Relaxed surfaces of IrZn2 (I4/mmm)

Miller indices refer to the conventional cell with roughly a = 3.0 Å, c = 9.3 Å. A slab's termination, or an adsorbate's site, needn't be the most stable one. Unless it was free, the lattice is the bulk crystal's, which may come from another functional.

A (001) slab (2 Ir and 4 Zn atoms), relaxed in r2SCAN:
6
Lattice="3.0753 0 0 0 3.0753 0 0 0 21.4795" pbc="T T F"
Zn 0 0 7.26
Ir 1.538 1.538 8.597
Zn 0 0 10.036
Zn 1.538 1.538 11.444
Ir 0 0 12.882
Zn 1.538 1.538 14.219

A (001) slab with H added as an adsorbate (1 H, 8 Ir and 16 Zn atoms), relaxed in r2SCAN with the first 12 atoms held:
25
Lattice="6.1507 0 0 0 6.1507 0 0 0 21.4795" pbc="T T F"
Zn 0 0 6.01
Zn 3.075 0 6.01
Zn 0 3.075 6.01
Zn 3.075 3.075 6.01
Ir 1.538 1.538 7.347
Ir 4.613 1.538 7.347
Ir 1.538 4.613 7.347
Ir 4.613 4.613 7.347
Zn 0 0 8.786
Zn 3.075 0 8.786
Zn 0 3.075 8.786
Zn 3.075 3.075 8.786
Zn 1.481 1.481 10.212
Zn 4.669 1.481 10.212
Zn 1.48 4.67 10.212
Zn 4.671 4.67 10.212
Ir 3.075 3.077 11.512
Ir 0 3.075 11.639
Ir 3.075 6.15 11.638
Ir 0 0.001 11.93
Zn 1.631 1.629 12.99
Zn 4.519 1.629 12.99
Zn 1.627 4.522 12.99
Zn 4.523 4.522 12.99
H 0 0.03 13.553

A (001) slab with H added as an adsorbate (1 H, 8 Ir and 16 Zn atoms), relaxed in r2SCAN with the first 12 atoms held:
25
Lattice="6.1507 0 0 0 6.1507 0 0 0 21.4795" pbc="T T F"
Zn 0 0 6.01
Zn 3.075 0 6.01
Zn 0 3.075 6.01
Zn 3.075 3.075 6.01
Ir 1.538 1.538 7.347
Ir 4.613 1.538 7.347
Ir 1.538 4.613 7.347
Ir 4.613 4.613 7.347
Zn 0 0 8.786
Zn 3.075 0 8.786
Zn 0 3.075 8.786
Zn 3.075 3.075 8.786
Zn 1.539 1.539 10.211
Zn 4.612 1.538 10.203
Zn 1.538 4.612 10.203
Zn 4.613 4.613 10.225
Ir 0.02 0.02 11.626
Ir 3.055 0.019 11.628
Ir 0.019 3.055 11.628
Ir 3.056 3.056 11.629
Zn 4.615 4.615 12.934
Zn 4.613 1.536 12.966
Zn 1.536 4.613 12.966
Zn 1.537 1.537 13.263
H 1.543 1.543 14.825

A (001) slab with CO added as an adsorbate (1 C, 8 Ir, 1 O and 16 Zn atoms), relaxed in r2SCAN with the first 12 atoms held:
26
Lattice="6.1507 0 0 0 6.1507 0 0 0 21.4795" pbc="T T F"
Zn 0 0 6.01
Zn 3.075 0 6.01
Zn 0 3.075 6.01
Zn 3.075 3.075 6.01
Ir 1.538 1.538 7.347
Ir 4.613 1.538 7.347
Ir 1.538 4.613 7.347
Ir 4.613 4.613 7.347
Zn 0 0 8.786
Zn 3.075 0 8.786
Zn 0 3.075 8.786
Zn 3.075 3.075 8.786
Zn 1.538 1.537 10.19
Zn 4.613 1.537 10.194
Zn 1.537 4.613 10.194
Zn 4.613 4.613 10.216
Ir 0.016 0.016 11.629
Ir 3.059 0.016 11.629
Ir 0.016 3.059 11.629
Ir 3.059 3.059 11.628
Zn 4.613 4.612 12.946
Zn 4.613 1.537 12.962
Zn 1.538 4.612 12.962
Zn 1.538 1.537 13.094
C 1.528 1.519 15.122
O 1.518 1.5 16.258

A (001) slab (8 Ir and 16 Zn atoms), relaxed in r2SCAN with the first 12 atoms held:
24
Lattice="6.1507 0 0 0 6.1507 0 0 0 21.4795" pbc="T T F"
Zn 0 0 6.01
Zn 3.075 0 6.01
Zn 0 3.075 6.01
Zn 3.075 3.075 6.01
Ir 1.538 1.538 7.347
Ir 4.613 1.538 7.347
Ir 1.538 4.613 7.347
Ir 4.613 4.613 7.347
Zn 0 0 8.786
Zn 3.075 0 8.786
Zn 0 3.075 8.786
Zn 3.075 3.075 8.786
Zn 1.537 1.538 10.193
Zn 4.613 1.538 10.193
Zn 1.538 4.613 10.193
Zn 4.613 4.612 10.193
Ir -0.001 0 11.63
Ir 3.075 0 11.63
Ir 0 3.075 11.631
Ir 3.075 3.075 11.631
Zn 1.537 1.537 12.97
Zn 4.613 1.537 12.97
Zn 1.537 4.613 12.969
Zn 4.613 4.613 12.97
